Relaxed structures from a DFT study of these cases:
- Mo(CO)6 adsorbed on a full inhibitor layer of isopropanol (bound by iPrOH + OH* → C3H7O* + H2O; 3.6 per nm²) on amorphous Al2O3 with 7.2 OH per nm²
- the reaction [C3H7O]* + Mo(CO)6 → [C3H7O]Mo(CO)5* + CO at a full inhibitor layer of isopropanol (bound by iPrOH + OH* → C3H7O* + H2O; 3.6 per nm²) on amorphous Al2O3 with 7.2 OH per nm²
- the reaction Mo(CO)6 → Mo(CO)5* + CO at a full inhibitor layer of isopropanol (bound by iPrOH + OH* → C3H7O* + H2O; 3.6 per nm²) on amorphous Al2O3 with 7.2 OH per nm²
- Mo(CO)6 adsorbed on a full inhibitor layer of isopropanol (bound by iPrOH + OH* → C3H7O* + H2O; 3.6 per nm²), less one molecule per cell, on amorphous Al2O3 with 7.2 OH per nm²
- the reaction [C3H7O]* + Mo(CO)6 → [C3H7O]Mo(CO)5* + CO at a full inhibitor layer of isopropanol (bound by iPrOH + OH* → C3H7O* + H2O; 3.6 per nm²), less one molecule per cell, on amorphous Al2O3 with 7.2 OH per nm²
- the reaction Mo(CO)6 → Mo(CO)5* + CO at a full inhibitor layer of isopropanol (bound by iPrOH + OH* → C3H7O* + H2O; 3.6 per nm²), less one molecule per cell, on amorphous Al2O3 with 7.2 OH per nm²

They can include metastable forms and reference structures, such as a clean host or a free molecule. Learned potentials proposed many of the starting structures, and made any amorphous part.

A slab (Al36C15H32MoO67), relaxed in r2SCAN+rVV10 with the first 52 atoms held:
151
Lattice="10.3634 0 0 -0.0736 10.699 0 0 0 32.5" pbc="T T F"
H 0.559 4.656 6
H 9.607 0.713 6.199
H 5.632 10.403 6.731
O 0.467 5.129 6.829
O 9.748 10.666 6.761
H 9.216 6.821 7.071
O 5.081 10.394 7.52
H 5.85 3.325 7.611
H 1.074 0.032 7.696
O 8.667 6.339 7.703
O 9.895 2.857 7.856
O 7.309 9.059 7.923
O 7.394 1.112 8.008
O 5.21 2.731 8.013
O 2.407 3.369 8.13
Al 9.449 4.684 8.081
Al 1.776 5.05 8.104
O 2.843 6.349 8.106
Al 8.641 10.293 8.097
O 1.708 0.529 8.281
Al 1.059 2.227 8.485
Al 5.694 1.061 8.626
O 7.882 4.029 8.639
O 9.609 8.793 8.656
Al 8.473 2.212 8.85
Al 5.698 9.097 8.78
Al 8.071 7.672 8.858
O 3.776 9.044 9.201
Al 3.864 3.176 9.336
O 0.419 4.942 9.326
O 9.387 0.712 9.424
Al 3.141 7.388 9.432
O 4.031 1.361 9.509
O 6.329 7.542 9.528
Al 2.936 10.63 9.5
O 5.972 10.427 9.972
Al 6.879 4.149 10.114
O 0.801 2.328 10.245
O 5.134 4.168 10.174
Al 10.305 8.272 10.16
O 1.593 7.613 10.329
O 9.011 7.104 10.36
O 7.605 2.534 10.503
O 2.728 4.054 10.619
Al 0.226 0.58 10.739
O 4.096 6.629 10.674
Al 0.954 4.024 10.781
O 1.936 10.629 10.955
O 7.274 5.504 11.122
Al 5.875 6.843 11.183
O 9.971 9.604 11.252
Al 4.009 4.947 11.604
Al 5.886 10.116 11.639
Al 8.892 5.926 11.697
O 10.05 4.538 11.945
Al 8.015 1.811 12.088
Al 1.993 7.268 12.081
O 9.741 1.316 12.221
O 6.384 8.454 12.2
O 4.39 10.537 12.488
O 6.89 0.54 12.589
O 2.482 5.654 12.569
O 5.233 5.981 12.623
O 4.525 3.562 12.741
O 0.267 7.42 12.652
Al 2.555 10.395 12.687
Al 10.095 9.124 12.896
O 2.715 8.545 13.062
O 7.644 3.12 13.178
O 2.312 1.412 13.33
O 8.613 5.914 13.507
O 0.869 10.22 13.559
Al 0.391 1.202 13.729
Al 3.502 2.585 13.805
Al 6.016 3.339 13.763
Al 9.669 4.337 13.805
Al 7.084 8.514 13.88
Al 5.375 0.232 14.027
O 8.833 8.6 13.971
O 0.316 2.908 14.332
Al 2.277 5.365 14.318
Al 5.135 6.161 14.33
Al 9.965 7.011 14.418
O 5.08 1.91 14.462
O 0.549 5.486 14.514
H 1.251 3.249 14.642
O 2.651 3.745 14.77
O 6.513 7.15 14.806
O 6.653 9.996 14.82
O 6.047 4.72 14.889
O 3.5 6.594 14.872
Al 2.839 8.34 14.939
O 3.975 9.924 14.883
O 9.386 0.94 14.965
Al 7.638 5.617 15.099
O 0.993 7.982 15.179
O 8.659 4.132 15.345
Al 8.075 0.033 15.709
Al 9.14 2.523 15.917
O 8.893 6.709 15.927
H 3.978 9.969 15.859
H 0.896 7.969 16.142
H 1.264 10.617 16.307
O 7.552 1.613 16.417
H 8.601 7.52 16.369
O 3.004 8.616 16.701
H 4.897 1.472 16.818
O 8.605 9.621 16.956
H 2.191 3.465 17.139
H 5.934 3.698 17.122
H 9.535 9.837 17.103
H 2.653 0.531 17.317
O 10.112 2.469 17.318
C 1.708 10.569 17.308
H 5.598 10.691 17.452
C 5.519 1.064 17.616
C 6.831 1.82 17.668
H 10.318 4.491 17.666
H 1.183 8.534 17.684
C 2.116 9.141 17.65
O 6.205 6.448 17.763
C 6.604 3.298 17.885
H 7.543 3.854 17.859
H 1.063 0.289 18.017
C 0.257 3.532 18.114
C 1.777 3.481 18.149
C 6.882 7.262 18.212
H 7.475 1.422 18.464
H 4.989 1.174 18.562
H 2.108 2.582 18.678
H 2.175 4.352 18.675
H 6.151 3.462 18.864
C 9.722 7.337 18.911
O 0.221 6.59 19.035
C 2.729 9.029 19.033
Mo 8.143 8.616 19.072
H 3.644 9.623 19.075
H 2.982 7.99 19.243
C 10.048 3.43 19.519
H 8.961 3.525 19.518
H 2.047 9.392 19.804
C 6.598 9.737 19.792
H 10.305 2.458 19.945
C 9.401 9.939 20.009
H 0.093 4.207 20.166
O 5.787 10.27 20.404
O 10.078 10.636 20.614
O 4.883 6.613 20.681
C 7.91 7.688 20.772
C 4.649 6.296 21.737
O 7.785 7.123 21.768

A slab (Al36C14H32MoO66), relaxed in r2SCAN+rVV10 with the first 52 atoms held:
149
Lattice="10.3634 0 0 -0.0736 10.699 0 0 0 32.5" pbc="T T F"
H 0.559 4.656 6
H 9.607 0.713 6.199
H 5.632 10.403 6.731
O 0.467 5.129 6.829
O 9.748 10.666 6.761
H 9.216 6.821 7.071
O 5.081 10.394 7.52
H 5.85 3.325 7.611
H 1.074 0.032 7.696
O 8.667 6.339 7.703
O 9.895 2.857 7.856
O 7.309 9.059 7.923
O 7.394 1.112 8.008
O 5.21 2.731 8.013
O 2.407 3.369 8.13
Al 9.449 4.684 8.081
Al 1.776 5.05 8.104
O 2.843 6.349 8.106
Al 8.641 10.293 8.097
O 1.708 0.529 8.281
Al 1.059 2.227 8.485
Al 5.694 1.061 8.626
O 7.882 4.029 8.639
O 9.609 8.793 8.656
Al 8.473 2.212 8.85
Al 5.698 9.097 8.78
Al 8.071 7.672 8.858
O 3.776 9.044 9.201
Al 3.864 3.176 9.336
O 0.419 4.942 9.326
O 9.387 0.712 9.424
Al 3.141 7.388 9.432
O 4.031 1.361 9.509
O 6.329 7.542 9.528
Al 2.936 10.63 9.5
O 5.972 10.427 9.972
Al 6.879 4.149 10.114
O 0.801 2.328 10.245
O 5.134 4.168 10.174
Al 10.305 8.272 10.16
O 1.593 7.613 10.329
O 9.011 7.104 10.36
O 7.605 2.534 10.503
O 2.728 4.054 10.619
Al 0.226 0.58 10.739
O 4.096 6.629 10.674
Al 0.954 4.024 10.781
O 1.936 10.629 10.955
O 7.274 5.504 11.122
Al 5.875 6.843 11.183
O 9.971 9.604 11.252
Al 4.009 4.947 11.604
Al 5.887 10.115 11.638
Al 8.892 5.927 11.697
O 10.051 4.539 11.946
Al 8.014 1.81 12.089
Al 1.991 7.268 12.081
O 9.74 1.315 12.219
O 6.385 8.453 12.2
O 4.389 10.534 12.484
O 6.891 0.538 12.589
O 2.479 5.654 12.567
O 5.233 5.981 12.623
O 4.522 3.564 12.74
O 0.267 7.422 12.657
Al 2.554 10.393 12.69
Al 10.092 9.125 12.897
O 2.715 8.542 13.064
O 7.64 3.119 13.177
O 2.307 1.414 13.324
O 8.615 5.916 13.507
O 0.869 10.218 13.561
Al 0.388 1.199 13.727
Al 3.497 2.584 13.799
Al 6.013 3.337 13.762
Al 9.675 4.342 13.805
Al 7.083 8.515 13.881
Al 5.365 0.231 14.026
O 8.832 8.601 13.977
O 0.311 2.905 14.334
Al 2.276 5.364 14.315
Al 5.134 6.16 14.331
Al 9.965 7.016 14.426
O 5.075 1.91 14.455
O 0.55 5.491 14.517
H 1.249 3.244 14.645
O 2.645 3.742 14.765
O 6.513 7.148 14.803
O 6.641 9.994 14.82
O 6.047 4.719 14.889
O 3.498 6.591 14.871
Al 2.838 8.341 14.941
O 3.95 9.945 14.876
O 9.374 0.932 14.956
Al 7.638 5.614 15.09
O 0.994 7.987 15.191
O 8.663 4.134 15.343
Al 8.057 0.042 15.712
Al 9.141 2.519 15.899
O 8.885 6.707 15.932
H 3.935 9.995 15.854
H 0.881 7.999 16.152
O 7.534 1.636 16.396
H 8.584 7.509 16.382
H 1.091 10.461 16.504
O 3.041 8.633 16.696
H 4.869 1.604 16.807
O 8.56 9.653 16.988
H 2.092 3.675 17.11
H 6.022 3.786 17.153
H 9.472 9.904 17.188
O 10.131 2.418 17.287
H 5.585 0.084 17.413
H 2.474 0.422 17.481
C 1.588 10.388 17.479
C 5.478 1.16 17.594
C 6.825 1.853 17.653
O 5.966 6.555 17.741
H 1.292 8.274 17.743
C 2.146 8.988 17.714
H 10.162 4.413 17.809
C 6.669 3.336 17.906
H 7.634 3.848 17.903
C 1.725 3.546 18.13
C 0.208 3.453 18.156
C 6.679 7.349 18.168
H 0.958 0.003 18.255
H 7.45 1.409 18.438
H 4.96 1.277 18.546
H 2.16 2.629 18.539
H 2.069 4.387 18.736
H 6.217 3.492 18.887
C 9.517 7.282 18.934
O -0.013 6.508 19.094
Mo 7.996 8.628 19.066
C 2.831 8.869 19.062
H 3.654 9.584 19.116
H 3.235 7.864 19.189
H 8.984 3.115 19.601
C 10.074 3.178 19.566
C 6.532 9.858 19.78
H 0.116 2.227 19.919
H 2.14 9.078 19.881
C 9.306 9.81 20.107
H 0.029 3.963 20.253
O 5.775 10.455 20.401
C 7.631 7.673 20.729
O 10.017 10.408 20.775
O 7.421 7.092 21.7

A slab (Al36C9H32O61), relaxed in r2SCAN+rVV10 with the first 52 atoms held:
138
Lattice="10.3634 0 0 -0.0736 10.699 0 0 0 27.5" pbc="T T F"
H 0.559 4.656 6
H 9.607 0.713 6.199
H 5.632 10.403 6.731
O 0.467 5.129 6.829
O 9.748 10.666 6.761
H 9.216 6.821 7.071
O 5.081 10.394 7.52
H 5.85 3.325 7.611
H 1.074 0.032 7.696
O 8.667 6.339 7.703
O 9.895 2.857 7.856
O 7.309 9.059 7.923
O 7.394 1.112 8.008
O 5.21 2.731 8.013
O 2.407 3.369 8.13
Al 9.449 4.684 8.081
Al 1.776 5.05 8.104
O 2.843 6.349 8.106
Al 8.641 10.293 8.097
O 1.708 0.529 8.281
Al 1.059 2.227 8.485
Al 5.694 1.061 8.626
O 7.882 4.029 8.639
O 9.609 8.793 8.656
Al 8.473 2.212 8.85
Al 5.698 9.097 8.78
Al 8.071 7.672 8.858
O 3.776 9.044 9.201
Al 3.864 3.176 9.336
O 0.419 4.942 9.326
O 9.387 0.712 9.424
Al 3.141 7.388 9.432
O 4.031 1.361 9.509
O 6.329 7.542 9.528
Al 2.936 10.63 9.5
O 5.972 10.427 9.972
Al 6.879 4.149 10.114
O 0.801 2.328 10.245
O 5.134 4.168 10.174
Al 10.305 8.272 10.16
O 1.593 7.613 10.329
O 9.011 7.104 10.36
O 7.605 2.534 10.503
O 2.728 4.054 10.619
Al 0.226 0.58 10.739
O 4.096 6.629 10.674
Al 0.954 4.024 10.781
O 1.936 10.629 10.955
O 7.274 5.504 11.122
Al 5.875 6.843 11.183
O 9.971 9.604 11.252
Al 4.009 4.947 11.604
Al 5.884 10.12 11.642
Al 8.893 5.934 11.703
O 10.053 4.545 11.953
Al 8.012 1.817 12.089
Al 1.986 7.266 12.081
O 9.739 1.325 12.21
O 6.373 8.452 12.202
O 4.386 10.532 12.503
O 6.883 0.554 12.578
O 2.473 5.648 12.562
O 5.237 5.97 12.62
O 0.264 7.417 12.66
Al 2.55 10.391 12.687
O 4.518 3.568 12.76
Al 10.092 9.119 12.897
O 2.729 8.532 13.063
O 7.635 3.126 13.179
O 2.307 1.421 13.319
O 8.608 5.917 13.516
O 0.874 10.223 13.535
Al 0.392 1.201 13.707
Al 3.494 2.584 13.813
Al 6.014 3.338 13.777
Al 9.666 4.355 13.811
Al 7.066 8.516 13.887
Al 5.35 0.231 14.043
O 8.818 8.604 13.963
O 0.302 2.911 14.33
Al 2.263 5.354 14.304
Al 5.133 6.144 14.323
O 5.073 1.913 14.485
O 0.544 5.509 14.531
Al 9.956 7.035 14.46
H 1.251 3.253 14.637
O 2.621 3.735 14.775
O 6.489 7.149 14.815
O 6.633 10.01 14.802
O 9.395 0.919 14.931
O 6.045 4.715 14.919
O 3.491 6.564 14.861
Al 2.851 8.324 14.934
O 3.895 9.971 14.912
Al 7.644 5.621 15.103
O 0.986 8.045 15.174
O 8.651 4.122 15.356
Al 8.038 10.679 15.703
Al 9.208 2.511 15.873
O 8.857 6.734 15.946
H 3.92 10.012 15.887
H 0.823 8.363 16.071
H 8.568 7.579 16.347
H 1.686 1.869 16.362
O 7.672 1.572 16.486
O 3.055 8.565 16.692
H 4.987 1.14 16.795
O 8.469 9.396 16.799
O 10.287 2.555 17.207
C 1.219 2.036 17.353
H 3.419 6.652 17.364
H 6.492 2.919 17.467
H 0.52 10.677 17.466
C 6.833 1.89 17.626
H 2.087 3.994 17.553
H 8.925 9.605 17.616
C 5.634 0.962 17.654
H 1.008 7.027 17.695
C 3.101 7.634 17.75
H 5.882 10.615 17.668
C 1.175 0.688 18.061
C 2.08 3.047 18.094
H 2.175 0.265 18.186
H 3.11 2.696 18.19
H 5.109 8.206 18.285
C 1.728 7.462 18.394
H 5.05 1.137 18.559
H 1.356 8.431 18.738
H 8.538 2.423 18.848
C 4.133 8.101 18.764
C 7.643 1.805 18.905
H 0.706 0.796 19.043
H 7.953 0.771 19.085
H 1.669 3.218 19.092
H 3.843 9.075 19.169
H 1.781 6.79 19.253
H 4.226 7.395 19.593
H 7.033 2.127 19.751

A slab (Al36C15H32MoO67), relaxed in r2SCAN+rVV10 with the first 52 atoms held:
151
Lattice="10.3634 0 0 -0.0736 10.699 0 0 0 32.5" pbc="T T F"
H 0.559 4.656 6
H 9.607 0.713 6.199
H 5.632 10.403 6.731
O 0.467 5.129 6.829
O 9.748 10.666 6.761
H 9.216 6.821 7.071
O 5.081 10.394 7.52
H 5.85 3.325 7.611
H 1.074 0.032 7.696
O 8.667 6.339 7.703
O 9.895 2.857 7.856
O 7.309 9.059 7.923
O 7.394 1.112 8.008
O 5.21 2.731 8.013
O 2.407 3.369 8.13
Al 9.449 4.684 8.081
Al 1.776 5.05 8.104
O 2.843 6.349 8.106
Al 8.641 10.293 8.097
O 1.708 0.529 8.281
Al 1.059 2.227 8.485
Al 5.694 1.061 8.626
O 7.882 4.029 8.639
O 9.609 8.793 8.656
Al 8.473 2.212 8.85
Al 5.698 9.097 8.78
Al 8.071 7.672 8.858
O 3.776 9.044 9.201
Al 3.864 3.176 9.336
O 0.419 4.942 9.326
O 9.387 0.712 9.424
Al 3.141 7.388 9.432
O 4.031 1.361 9.509
O 6.329 7.542 9.528
Al 2.936 10.63 9.5
O 5.972 10.427 9.972
Al 6.879 4.149 10.114
O 0.801 2.328 10.245
O 5.134 4.168 10.174
Al 10.305 8.272 10.16
O 1.593 7.613 10.329
O 9.011 7.104 10.36
O 7.605 2.534 10.503
O 2.728 4.054 10.619
Al 0.226 0.58 10.739
O 4.096 6.629 10.674
Al 0.954 4.024 10.781
O 1.936 10.629 10.955
O 7.274 5.504 11.122
Al 5.875 6.843 11.183
O 9.971 9.604 11.252
Al 4.009 4.947 11.604
Al 5.895 10.118 11.641
Al 8.887 5.929 11.711
O 10.037 4.527 11.944
Al 8.024 1.813 12.083
Al 1.995 7.262 12.08
O 9.749 1.327 12.214
O 6.373 8.443 12.194
O 4.391 10.528 12.488
O 6.896 0.555 12.573
O 2.484 5.648 12.57
O 5.238 5.977 12.621
O 4.535 3.564 12.741
O 0.264 7.423 12.654
Al 2.553 10.391 12.695
Al 10.091 9.126 12.896
O 2.729 8.533 13.062
O 7.684 3.12 13.2
O 2.302 1.428 13.309
O 8.59 5.903 13.529
O 0.868 10.225 13.556
Al 0.391 1.206 13.713
Al 3.504 2.586 13.793
Al 6.032 3.338 13.756
Al 9.621 4.318 13.804
Al 7.062 8.48 13.873
Al 5.337 0.228 14.033
O 8.809 8.624 13.952
Al 2.263 5.349 14.32
Al 5.144 6.133 14.326
O 0.292 2.889 14.392
Al 9.977 7.007 14.417
O 5.085 1.912 14.454
O 0.532 5.469 14.463
H 1.238 3.246 14.658
O 2.637 3.725 14.772
O 6.494 7.142 14.845
O 6.597 9.967 14.78
O 9.349 0.927 14.929
O 6.061 4.706 14.891
O 3.505 6.565 14.866
Al 2.867 8.323 14.936
O 3.847 10.025 14.882
Al 7.639 5.635 15.207
O 1.021 8.001 15.171
O 8.653 4.107 15.396
Al 8.019 10.609 15.654
Al 9.08 2.467 15.898
O 8.939 6.76 15.908
H 3.835 10.075 15.859
H 0.852 8.241 16.091
H 8.673 7.612 16.32
O 7.559 1.471 16.463
H 2.203 2.107 16.723
O 3.099 8.63 16.69
O 8.589 9.35 16.716
H 0.277 0.545 16.895
H 4.816 2.109 16.938
H 5.902 3.491 16.885
O 1.497 5.431 17.014
O 10.017 2.436 17.417
H 3.296 6.705 17.375
C 5.625 2.616 17.465
O 7.238 5.453 17.511
H 5.484 7.911 17.54
H 5.618 10.541 17.485
H 8.828 9.536 17.625
C 0.464 1.268 17.699
C 1.941 1.616 17.663
C 6.792 1.678 17.688
C 0.675 5.039 17.704
H 2.535 0.702 17.763
C 3.34 7.729 17.755
C 8.131 4.905 18.023
C 6.302 0.356 18.232
C 4.732 7.937 18.333
H 7.496 2.13 18.392
H 5.249 2.949 18.436
H 1.269 7.785 18.412
H 2.212 2.29 18.479
H 7.03 10.381 18.534
C 2.274 7.907 18.827
H 4.794 8.899 18.844
H 9.318 0.497 19.042
C 0.041 0.623 19.004
Mo 9.718 4.168 18.989
H 5.673 0.537 19.105
H 4.969 7.153 19.057
H 0.44 10.343 19.11
H 2.347 8.91 19.257
H 2.392 7.182 19.636
H 0.331 1.228 19.865
C 9.547 5.8 20.056
C 0.972 3.781 20.208
C 8.533 3.15 20.313
O 9.453 6.79 20.643
O 1.838 3.711 20.952
O 7.881 2.618 21.091
O 5.989 9.281 23.849
C 6.313 9.227 24.926

A slab (Al36C14H32MoO66), relaxed in r2SCAN+rVV10 with the first 52 atoms held:
149
Lattice="10.3634 0 0 -0.0736 10.699 0 0 0 32.5" pbc="T T F"
H 0.559 4.656 6
H 9.607 0.713 6.199
H 5.632 10.403 6.731
O 0.467 5.129 6.829
O 9.748 10.666 6.761
H 9.216 6.821 7.071
O 5.081 10.394 7.52
H 5.85 3.325 7.611
H 1.074 0.032 7.696
O 8.667 6.339 7.703
O 9.895 2.857 7.856
O 7.309 9.059 7.923
O 7.394 1.112 8.008
O 5.21 2.731 8.013
O 2.407 3.369 8.13
Al 9.449 4.684 8.081
Al 1.776 5.05 8.104
O 2.843 6.349 8.106
Al 8.641 10.293 8.097
O 1.708 0.529 8.281
Al 1.059 2.227 8.485
Al 5.694 1.061 8.626
O 7.882 4.029 8.639
O 9.609 8.793 8.656
Al 8.473 2.212 8.85
Al 5.698 9.097 8.78
Al 8.071 7.672 8.858
O 3.776 9.044 9.201
Al 3.864 3.176 9.336
O 0.419 4.942 9.326
O 9.387 0.712 9.424
Al 3.141 7.388 9.432
O 4.031 1.361 9.509
O 6.329 7.542 9.528
Al 2.936 10.63 9.5
O 5.972 10.427 9.972
Al 6.879 4.149 10.114
O 0.801 2.328 10.245
O 5.134 4.168 10.174
Al 10.305 8.272 10.16
O 1.593 7.613 10.329
O 9.011 7.104 10.36
O 7.605 2.534 10.503
O 2.728 4.054 10.619
Al 0.226 0.58 10.739
O 4.096 6.629 10.674
Al 0.954 4.024 10.781
O 1.936 10.629 10.955
O 7.274 5.504 11.122
Al 5.875 6.843 11.183
O 9.971 9.604 11.252
Al 4.009 4.947 11.604
Al 5.895 10.118 11.641
Al 8.887 5.929 11.711
O 10.037 4.527 11.944
Al 8.024 1.813 12.083
Al 1.994 7.262 12.081
O 9.749 1.326 12.214
O 6.374 8.443 12.194
O 4.391 10.527 12.487
O 6.896 0.554 12.573
O 2.483 5.648 12.57
O 5.238 5.977 12.621
O 4.536 3.564 12.74
O 0.264 7.422 12.654
Al 2.553 10.391 12.695
Al 10.091 9.126 12.897
O 2.728 8.533 13.062
O 7.685 3.12 13.199
O 2.303 1.428 13.309
O 8.59 5.903 13.53
O 0.867 10.225 13.556
Al 0.392 1.206 13.712
Al 3.505 2.586 13.793
Al 6.033 3.338 13.755
Al 9.62 4.317 13.804
Al 7.062 8.479 13.873
Al 5.337 0.228 14.033
O 8.809 8.625 13.953
Al 2.264 5.348 14.32
Al 5.144 6.133 14.326
O 0.293 2.889 14.389
Al 9.977 7.006 14.418
O 5.086 1.912 14.453
O 0.532 5.469 14.463
H 1.238 3.246 14.656
O 2.64 3.725 14.772
O 6.493 7.141 14.846
O 6.597 9.967 14.78
O 9.349 0.929 14.929
O 6.06 4.705 14.89
O 3.505 6.565 14.867
Al 2.866 8.324 14.936
O 3.846 10.026 14.881
Al 7.638 5.635 15.208
O 1.021 8.001 15.172
O 8.653 4.105 15.396
Al 8.021 10.607 15.652
Al 9.076 2.466 15.901
O 8.939 6.759 15.909
H 3.836 10.075 15.858
H 0.845 8.251 16.088
H 8.674 7.611 16.321
O 7.559 1.467 16.464
H 2.202 2.118 16.729
O 3.101 8.631 16.69
O 8.595 9.349 16.715
H 0.281 0.55 16.897
H 4.813 2.094 16.936
H 5.893 3.48 16.882
O 1.491 5.422 17.019
O 10.014 2.438 17.419
H 3.288 6.705 17.374
C 5.619 2.605 17.463
O 7.231 5.451 17.503
H 5.632 10.525 17.49
H 5.477 7.905 17.562
H 8.812 9.533 17.629
C 0.465 1.273 17.702
C 1.94 1.627 17.67
C 6.791 1.673 17.688
C 0.666 5.039 17.71
H 2.537 0.716 17.772
C 3.33 7.729 17.756
C 8.121 4.901 18.018
C 6.309 0.351 18.237
C 4.717 7.934 18.347
H 7.492 2.131 18.391
H 5.241 2.937 18.433
H 1.254 7.787 18.393
H 2.206 2.304 18.485
H 7.041 10.384 18.547
C 2.255 7.907 18.817
H 4.777 8.897 18.857
H 9.319 0.492 19.039
C 0.04 0.626 19.006
Mo 9.704 4.169 18.992
H 5.674 0.531 19.107
H 4.946 7.151 19.074
H 0.446 10.349 19.114
H 2.325 8.908 19.251
H 2.363 7.179 19.626
H 0.323 1.234 19.867
C 9.521 5.802 20.057
C 0.957 3.785 20.214
C 8.52 3.148 20.313
O 9.416 6.793 20.64
O 1.82 3.723 20.963
O 7.87 2.605 21.086
